Relaxed structures from a DFT study of one added water molecule (whole or as two hydroxyls) in amorphous In-Zn oxide (In:Zn = 1:3)

They can include metastable forms and reference structures, such as a clean host or a free molecule. Learned potentials proposed many of the starting structures, and made any amorphous part.

A periodic cell (H2In18O82Zn54), relaxed in r2SCAN:
156
Lattice="12.3486 0 0 0 12.3486 0 0 0 12.3486" pbc="T T T"
O 3.511 5.161 0.119
O 7.313 10.896 0.149
In 0.01 11.583 0.147
In 5.782 1.919 0.257
In 7.103 8.739 0.305
In 11.643 2.249 0.428
O 4.582 0.117 0.521
O 7.88 1.399 0.531
O 3.147 2.542 0.62
O 1.097 7.259 0.638
O 11.628 9.82 0.846
O 0.938 0.929 0.971
Zn 4.598 6.505 0.962
O 9.012 7.98 1.032
Zn 12.256 5.78 1.235
O 0.438 3.919 1.318
O 3.572 8.146 1.405
O 8.1 5.082 1.5
Zn 4.015 4.004 1.641
Zn 9.902 9.641 1.645
Zn 9.693 3.951 1.762
H 2.478 10.302 2.026
O 5.681 2.907 2.119
Zn 7.049 11.153 2.119
Zn 9.013 1.049 2.175
O 9.029 11.397 2.243
O 10.537 2.238 2.267
H 0.243 9.557 2.335
In 1.69 2.554 2.381
Zn 1.784 7.583 2.448
O 6.59 9.189 2.419
Zn 4.006 12.246 2.352
Zn 8.969 6.605 2.525
Zn 6.67 4.494 2.605
O 5.396 6.138 2.839
O 2.866 10.721 2.801
O 0.019 6.577 3.117
In 4.743 8.269 3.104
O 0.708 9.21 3.131
O 5.78 12.138 3.202
O 10.093 5.049 3.321
O 2.778 1.026 3.396
O 3.181 3.875 3.383
O 11.902 12.15 3.443
Zn 6.478 1.646 3.469
O 10.024 9.259 3.575
Zn 1.393 11.83 3.757
O 8.304 1.564 3.9
Zn 11.387 1.588 3.945
Zn 8.039 9.102 3.896
Zn 10.305 11.216 3.902
O 2.977 7.264 3.98
O 0.508 2.886 4.202
In 12.065 4.842 4.198
O 8.204 7.207 4.251
In 11.642 8.166 4.379
Zn 3.759 2.355 4.517
O 7.245 4.528 4.496
Zn 6.481 6.347 4.459
Zn 3.205 5.43 4.594
Zn 5.342 11.063 4.732
Zn 2.414 9.283 4.769
O 4.374 9.383 4.794
Zn 9.137 4.509 4.999
O 5.589 2.101 5.136
O 6.956 10.006 5.259
O 1.439 5.156 5.5
O 1.826 11.098 5.519
Zn 8.782 1.504 5.737
O 10.778 1.577 5.818
O 0.896 8.514 5.804
O 9.818 11.201 5.776
Zn 1.446 3.235 5.982
O 10.865 4.736 5.962
O 10.442 7.742 6.082
In 6.441 3.688 6.224
O 4.452 4.613 6.226
O 6.279 7.035 6.232
Zn 5.609 8.864 6.248
O 2.94 2.056 6.288
Zn 8.352 7.514 6.353
Zn 5.72 0.766 6.499
Zn 1.383 6.811 6.527
O 4.621 11.582 6.527
Zn 2.79 0.095 6.555
Zn 8.014 10.941 6.568
O 8.563 3.313 6.67
Zn 10.257 9.488 6.844
O 7.634 0.46 6.986
Zn 0.891 10.243 6.989
Zn 10.959 12.303 6.969
In 11.071 3.084 7.294
Zn 10.684 6.174 7.394
Zn 3.857 3.153 7.648
In 4.944 6.176 7.611
O 8.431 9.285 7.604
O 8.722 6.295 7.836
O 11.492 10.583 7.817
O 0.842 3.289 7.888
O 2.86 6.462 7.854
O 4.762 8.739 7.982
O 5.258 1.729 8.129
O 0.127 6.492 8.092
O 1.687 12.298 8.134
O 6.423 4.294 8.229
Zn 5.015 10.634 8.252
O 11.119 1.272 8.475
Zn 1.592 5.073 8.631
In 8.472 4.298 8.739
O 1.539 9.343 8.67
Zn 3.072 8.185 8.773
O 10.571 4.402 8.851
In 7.137 0.916 9.027
Zn 0.087 8.072 9.072
In 0.758 1.48 9.235
O 6.646 11.18 9.247
O 3.598 3.929 9.435
Zn 7.688 6.999 9.364
Zn 8.19 9.972 9.445
O 5.76 6.417 9.517
Zn 4.14 1.062 9.555
O 8.593 2.235 9.741
O 3.995 11.392 9.738
Zn 11.05 10.588 9.755
In 1.964 11.03 9.853
Zn 5.436 4.373 9.993
Zn 10.162 0.929 10.106
O 9.317 11.461 10.133
O 11.308 8.753 10.397
O 0.101 11.842 10.395
O 2.532 1.433 10.503
O 1.203 5.199 10.562
O 8.54 5.588 10.565
O 5.828 1.043 10.7
In 11.404 4.648 10.741
Zn 5.081 7.694 10.716
O 3.109 7.93 10.729
O 8.104 8.434 10.654
O 0.174 2.767 10.874
In 2.361 3.512 11.242
In 5.598 11.334 11.23
O 6.44 3.695 11.529
Zn 9.51 7.255 11.465
Zn 8.377 2.853 11.608
Zn 2.223 6.481 11.627
O 5.214 9.373 11.696
O 11.116 6.323 12.012
O 2.116 10.863 12.04
O 10.581 0.522 12.069
Zn 7.338 5.383 12.079
Zn 12.048 8.239 12.108
Zn 8.827 12.006 12.124
O 10.09 3.602 12.15
Zn 3.268 9.304 12.223
Zn 2.704 0.596 12.329
O 6.154 6.89 12.293

A periodic cell (H2In18O82Zn54), relaxed in HSE06:
156
Lattice="12.3486 0 0 0 12.3486 0 0 0 12.3486" pbc="T T T"
O 3.531 5.156 0.123
O 7.309 10.891 0.141
In 0.012 11.578 0.12
In 5.835 1.896 0.259
In 7.103 8.741 0.298
In 11.639 2.235 0.431
O 4.577 0.149 0.516
O 7.902 1.388 0.525
O 3.061 2.557 0.63
O 1.091 7.245 0.633
O 11.633 9.831 0.842
O 0.911 0.907 0.98
Zn 4.603 6.506 0.97
O 8.999 7.976 1.036
Zn 12.249 5.779 1.237
O 0.391 3.91 1.347
O 3.577 8.153 1.395
O 8.094 5.065 1.507
Zn 4.012 3.965 1.622
Zn 9.912 9.628 1.653
Zn 9.697 3.937 1.766
H 2.461 10.336 2.016
O 5.684 2.896 2.102
Zn 7.045 11.143 2.111
Zn 9.021 1.028 2.183
O 9.023 11.38 2.248
O 10.534 2.221 2.263
H 0.233 9.561 2.331
In 1.667 2.565 2.383
Zn 1.773 7.599 2.432
O 6.586 9.182 2.408
Zn 4.003 12.263 2.352
Zn 8.951 6.587 2.534
Zn 6.657 4.492 2.616
O 5.403 6.161 2.849
O 2.853 10.739 2.792
O 12.346 6.576 3.13
In 4.739 8.271 3.086
O 0.696 9.207 3.12
O 5.775 12.133 3.197
O 10.09 5.031 3.33
O 2.767 1.047 3.385
O 3.178 3.877 3.369
Zn 6.472 1.637 3.484
O 11.897 12.16 3.508
O 10.034 9.255 3.582
Zn 1.395 11.853 3.767
O 8.299 1.558 3.9
Zn 8.035 9.094 3.889
Zn 10.301 11.209 3.91
Zn 11.382 1.603 3.958
O 2.972 7.277 3.953
O 0.501 2.904 4.202
In 12.053 4.845 4.205
O 8.209 7.21 4.264
In 11.646 8.166 4.379
Zn 3.751 2.365 4.517
O 7.236 4.527 4.5
Zn 3.167 5.442 4.541
Zn 6.493 6.346 4.474
Zn 2.412 9.296 4.742
Zn 5.349 11.049 4.731
O 4.377 9.371 4.771
Zn 9.138 4.491 5.003
O 5.586 2.118 5.143
O 6.956 9.996 5.261
O 1.436 5.165 5.488
O 1.837 11.102 5.522
Zn 8.777 1.506 5.742
O 10.769 1.602 5.836
O 0.903 8.51 5.786
O 9.804 11.223 5.785
Zn 1.445 3.247 5.982
O 10.874 4.728 5.972
O 10.455 7.76 6.08
In 6.444 3.699 6.228
O 6.268 7.031 6.246
Zn 5.593 8.854 6.238
O 2.935 2.065 6.284
O 4.47 4.607 6.254
Zn 8.353 7.528 6.374
Zn 5.71 0.787 6.509
Zn 1.386 6.812 6.527
O 4.633 11.59 6.519
Zn 2.794 0.1 6.561
Zn 8.004 10.949 6.564
O 8.553 3.325 6.66
Zn 10.248 9.51 6.836
O 7.62 0.469 6.994
Zn 0.904 10.217 6.973
Zn 10.972 12.314 6.962
In 11.082 3.09 7.308
Zn 10.691 6.183 7.377
Zn 3.867 3.155 7.647
In 4.938 6.172 7.61
O 8.435 9.295 7.606
O 8.734 6.292 7.841
O 11.513 10.588 7.794
O 0.839 3.293 7.889
O 2.866 6.468 7.851
O 4.768 8.762 7.98
O 5.249 1.726 8.148
O 0.13 6.499 8.09
O 6.449 4.272 8.238
O 1.719 12.333 8.158
Zn 5.017 10.652 8.257
O 11.141 1.278 8.476
Zn 1.582 5.085 8.638
In 8.483 4.298 8.731
O 1.565 9.359 8.667
Zn 3.091 8.191 8.774
O 10.57 4.383 8.87
In 7.122 0.922 9.024
Zn 0.12 8.082 9.067
In 0.763 1.491 9.242
O 6.651 11.193 9.256
O 3.601 3.919 9.447
Zn 7.682 6.98 9.371
O 5.752 6.41 9.501
Zn 8.187 9.969 9.452
Zn 4.139 1.057 9.578
O 8.589 2.216 9.728
Zn 11.074 10.586 9.735
In 1.969 11.045 9.844
O 3.998 11.393 9.753
Zn 5.446 4.358 9.984
Zn 10.165 0.916 10.092
O 9.338 11.443 10.131
O 11.35 8.764 10.389
O 0.114 11.847 10.385
O 2.527 1.448 10.509
O 1.203 5.188 10.571
O 8.522 5.57 10.57
O 5.841 1.033 10.708
Zn 5.088 7.684 10.721
O 3.119 7.914 10.727
O 8.1 8.422 10.655
In 11.409 4.631 10.752
O 0.174 2.766 10.883
In 2.359 3.513 11.232
In 5.598 11.335 11.231
O 6.445 3.675 11.533
Zn 9.484 7.219 11.484
Zn 8.393 2.845 11.589
Zn 2.236 6.468 11.638
O 5.225 9.379 11.688
O 11.114 6.313 11.999
O 2.115 10.862 12.02
O 10.59 0.515 12.059
Zn 7.318 5.369 12.09
Zn 12.044 8.24 12.108
Zn 8.831 11.996 12.103
O 10.097 3.593 12.151
Zn 3.277 9.303 12.204
Zn 2.686 0.612 12.332
O 6.156 6.896 12.294

A periodic cell (H2In18O82Zn54), relaxed in r2SCAN:
156
Lattice="12.3486 0 0 0 12.3486 0 0 0 12.3486" pbc="T T T"
Zn 2.69 0.589 0.013
O 6.073 6.941 0.046
O 7.332 10.937 0.113
O 3.444 5.218 0.234
In 12.315 11.608 0.164
In 5.72 1.944 0.301
In 7.135 8.775 0.287
In 11.603 2.307 0.425
O 4.562 0.084 0.552
O 7.833 1.435 0.555
O 3.177 2.529 0.626
O 1.04 7.414 0.56
O 11.512 9.835 0.667
O 0.886 0.971 0.948
O 9.016 8.006 1.044
Zn 4.497 6.567 1.121
O 0.481 3.966 1.315
Zn 0.041 5.867 1.303
O 8.083 5.175 1.513
O 3.528 8.287 1.468
Zn 3.955 4.005 1.691
Zn 9.672 4.056 1.736
Zn 9.922 9.677 1.661
Zn 1.622 8.502 1.99
O 5.697 3.049 2.109
Zn 7.08 11.305 2.066
Zn 8.984 1.142 2.189
O 10.508 2.339 2.248
O 9.048 11.481 2.231
In 1.624 2.472 2.398
O 6.75 9.331 2.388
Zn 4.044 12.085 2.371
Zn 6.608 4.684 2.61
Zn 8.951 6.682 2.572
O 5.436 6.378 2.877
In 4.884 8.649 3.012
O 0.159 6.689 3.214
O 5.912 12.345 3.169
O 2.634 0.771 3.315
O 10.1 5.135 3.318
O 1.005 9.601 3.345
O 3.181 3.594 3.424
O 3.895 10.484 3.443
O 11.773 12.255 3.423
Zn 6.527 1.836 3.471
H 1.781 6.605 3.632
O 10.08 9.304 3.584
O 2.773 6.503 3.668
Zn 1.183 11.691 3.776
O 8.367 1.795 3.927
Zn 8.075 9.157 3.928
Zn 10.221 11.287 3.908
Zn 11.273 1.682 3.953
O 0.444 2.921 4.197
In 12.024 4.917 4.245
H 3.206 7.231 4.25
O 8.172 7.274 4.305
In 11.815 8.364 4.379
Zn 3.706 2.005 4.476
O 7.174 4.595 4.519
Zn 6.407 6.45 4.538
Zn 5.291 11.165 4.648
Zn 3.2 4.93 4.829
Zn 2.512 9.529 4.773
O 4.04 8.264 4.908
Zn 9.082 4.472 4.954
O 5.544 2.087 5.15
O 6.728 9.942 5.218
O 1.381 5.083 5.603
O 1.732 11.169 5.588
Zn 8.734 1.482 5.772
O 10.742 1.585 5.846
O 1.036 8.481 5.847
O 9.666 11.234 5.762
Zn 1.316 3.116 6
O 10.791 4.723 5.966
O 10.524 7.795 6.053
In 6.418 3.679 6.237
Zn 5.441 8.759 6.21
O 2.885 2.024 6.268
O 4.423 4.566 6.32
O 6.329 6.994 6.364
Zn 8.358 7.51 6.371
Zn 5.647 0.728 6.497
Zn 7.858 10.898 6.538
O 4.562 11.504 6.479
Zn 2.752 0.086 6.62
Zn 1.401 6.774 6.589
O 8.517 3.308 6.696
Zn 10.194 9.52 6.808
O 7.553 0.439 6.974
Zn 0.872 10.176 7.02
Zn 10.904 12.31 6.957
In 11.013 3.093 7.331
Zn 10.68 6.206 7.351
O 8.375 9.296 7.575
Zn 3.797 3.102 7.671
In 4.933 6.174 7.675
O 11.458 10.612 7.763
O 0.805 3.25 7.917
O 8.749 6.322 7.871
O 2.856 6.431 7.927
O 4.711 8.739 7.998
O 5.179 1.679 8.129
O 0.115 6.431 8.105
O 1.696 12.317 8.207
O 6.388 4.281 8.254
Zn 4.992 10.617 8.264
O 11.077 1.272 8.488
Zn 1.586 5.021 8.668
O 1.497 9.331 8.719
In 8.44 4.325 8.76
Zn 3.043 8.18 8.812
O 10.534 4.396 8.892
In 7.08 0.937 9.026
Zn 0.043 8.038 9.03
O 6.621 11.196 9.237
In 0.705 1.467 9.283
Zn 7.662 7.016 9.369
Zn 8.175 9.983 9.439
O 3.552 3.898 9.463
Zn 4.077 1.052 9.593
O 5.742 6.408 9.581
O 8.531 2.25 9.747
Zn 11.021 10.596 9.723
O 3.976 11.373 9.761
In 1.938 11.027 9.889
Zn 5.396 4.349 10.009
Zn 10.095 0.953 10.1
O 9.296 11.473 10.11
O 11.186 8.723 10.264
O 0.065 11.827 10.403
O 2.482 1.431 10.549
O 1.203 5.226 10.602
O 8.474 5.607 10.605
O 5.778 1.076 10.722
O 8.072 8.446 10.655
In 11.392 4.686 10.761
Zn 5.067 7.679 10.796
O 3.114 7.975 10.772
O 0.155 2.806 10.888
In 5.606 11.363 11.23
In 2.314 3.514 11.298
Zn 9.445 7.194 11.514
Zn 8.324 2.882 11.621
O 6.397 3.713 11.551
Zn 2.22 6.52 11.645
O 5.229 9.408 11.726
O 10.556 0.581 12.049
Zn 11.907 8.245 11.982
O 10.045 3.641 12.136
Zn 7.231 5.421 12.11
O 11.108 6.326 12.067
O 2.09 10.906 12.075
Zn 8.841 12.04 12.133
Zn 3.309 9.406 12.209

A periodic cell (H2In18O82Zn54), relaxed in HSE06:
156
Lattice="12.3486 0 0 0 12.3486 0 0 0 12.3486" pbc="T T T"
Zn 2.673 0.606 0.021
O 6.081 6.947 0.045
O 7.33 10.932 0.107
In 12.315 11.607 0.128
O 3.463 5.218 0.235
In 5.782 1.921 0.3
In 7.137 8.777 0.28
In 11.598 2.294 0.43
O 4.561 0.122 0.549
O 7.86 1.425 0.545
O 3.071 2.548 0.65
O 1.03 7.407 0.564
O 11.51 9.85 0.653
O 0.854 0.945 0.966
O 9.004 8.001 1.048
Zn 4.504 6.573 1.125
O 0.43 3.962 1.347
Zn 0.029 5.867 1.307
O 8.079 5.156 1.516
O 3.529 8.295 1.46
Zn 3.95 3.974 1.675
Zn 9.679 4.041 1.744
Zn 9.937 9.662 1.667
Zn 1.628 8.491 1.991
O 5.694 3.031 2.088
Zn 7.083 11.292 2.062
Zn 8.996 1.122 2.195
O 10.509 2.321 2.247
O 9.047 11.465 2.236
In 1.606 2.481 2.395
O 6.74 9.321 2.378
Zn 4.052 12.109 2.377
Zn 6.597 4.675 2.612
Zn 8.936 6.662 2.579
O 5.43 6.374 2.878
In 4.876 8.661 2.995
O 0.143 6.678 3.235
O 5.918 12.34 3.166
O 2.627 0.784 3.308
O 10.099 5.119 3.33
O 0.999 9.588 3.346
O 3.171 3.601 3.416
O 3.898 10.489 3.425
Zn 6.523 1.828 3.482
O 11.77 12.257 3.504
O 10.09 9.295 3.588
O 2.756 6.524 3.674
H 1.768 6.613 3.65
Zn 1.187 11.698 3.786
O 8.363 1.784 3.925
Zn 8.068 9.149 3.918
Zn 10.216 11.274 3.915
Zn 11.272 1.691 3.97
O 0.442 2.931 4.198
H 3.199 7.246 4.245
In 12.019 4.91 4.253
O 8.173 7.276 4.315
In 11.819 8.356 4.381
Zn 3.693 2.024 4.473
O 7.167 4.597 4.514
Zn 6.414 6.452 4.535
Zn 5.288 11.154 4.641
Zn 3.196 4.937 4.815
Zn 2.508 9.529 4.758
O 4.047 8.273 4.88
Zn 9.083 4.46 4.96
O 5.538 2.105 5.153
O 6.727 9.94 5.215
O 1.382 5.084 5.595
O 1.746 11.163 5.596
Zn 8.728 1.497 5.779
O 1.037 8.469 5.838
O 9.655 11.252 5.771
O 10.729 1.616 5.869
Zn 1.321 3.124 6.002
O 10.802 4.715 5.977
O 10.534 7.815 6.053
In 6.411 3.699 6.226
Zn 5.432 8.75 6.202
O 2.885 2.029 6.265
O 4.425 4.573 6.318
O 6.313 6.987 6.367
Zn 8.344 7.522 6.391
Zn 5.642 0.756 6.508
Zn 7.851 10.909 6.53
O 4.579 11.523 6.473
Zn 2.756 0.087 6.622
Zn 1.401 6.765 6.592
O 8.493 3.33 6.681
Zn 10.184 9.54 6.803
Zn 10.913 12.322 6.949
O 7.543 0.451 6.983
Zn 0.879 10.147 7.003
Zn 10.685 6.22 7.33
In 11.034 3.102 7.35
O 8.373 9.306 7.572
Zn 3.806 3.106 7.67
In 4.932 6.165 7.674
O 11.477 10.618 7.739
O 0.806 3.253 7.921
O 8.755 6.319 7.874
O 2.866 6.436 7.924
O 4.718 8.761 7.991
O 5.171 1.682 8.15
O 0.115 6.433 8.107
O 1.745 0.011 8.235
O 6.393 4.28 8.245
Zn 4.995 10.634 8.266
O 11.103 1.277 8.49
In 8.441 4.326 8.739
Zn 1.586 5.033 8.681
O 1.524 9.344 8.714
Zn 3.065 8.184 8.812
O 10.523 4.372 8.914
In 7.064 0.939 9.024
Zn 0.076 8.046 9.024
O 6.624 11.208 9.247
In 0.714 1.478 9.292
Zn 7.658 7 9.377
Zn 8.171 9.982 9.443
O 3.547 3.9 9.468
Zn 4.073 1.037 9.611
O 5.734 6.406 9.568
O 8.522 2.237 9.728
Zn 11.042 10.596 9.702
O 3.981 11.367 9.778
In 1.945 11.038 9.877
Zn 5.399 4.342 10.002
Zn 10.097 0.945 10.081
O 9.313 11.46 10.105
O 11.223 8.733 10.253
O 0.08 11.833 10.386
O 2.482 1.45 10.56
O 1.198 5.217 10.614
O 8.456 5.587 10.604
O 5.789 1.064 10.727
O 8.07 8.436 10.656
In 11.392 4.67 10.771
Zn 5.072 7.672 10.802
O 3.122 7.958 10.771
O 0.154 2.804 10.899
In 5.607 11.363 11.234
In 2.307 3.514 11.29
O 6.399 3.696 11.549
Zn 9.424 7.163 11.528
Zn 8.342 2.88 11.598
Zn 2.225 6.51 11.661
O 5.238 9.414 11.723
O 10.564 0.578 12.034
O 11.105 6.321 12.05
Zn 11.901 8.247 11.981
O 10.054 3.634 12.139
Zn 7.217 5.407 12.117
O 2.091 10.907 12.053
Zn 8.846 12.03 12.11
Zn 3.313 9.403 12.187
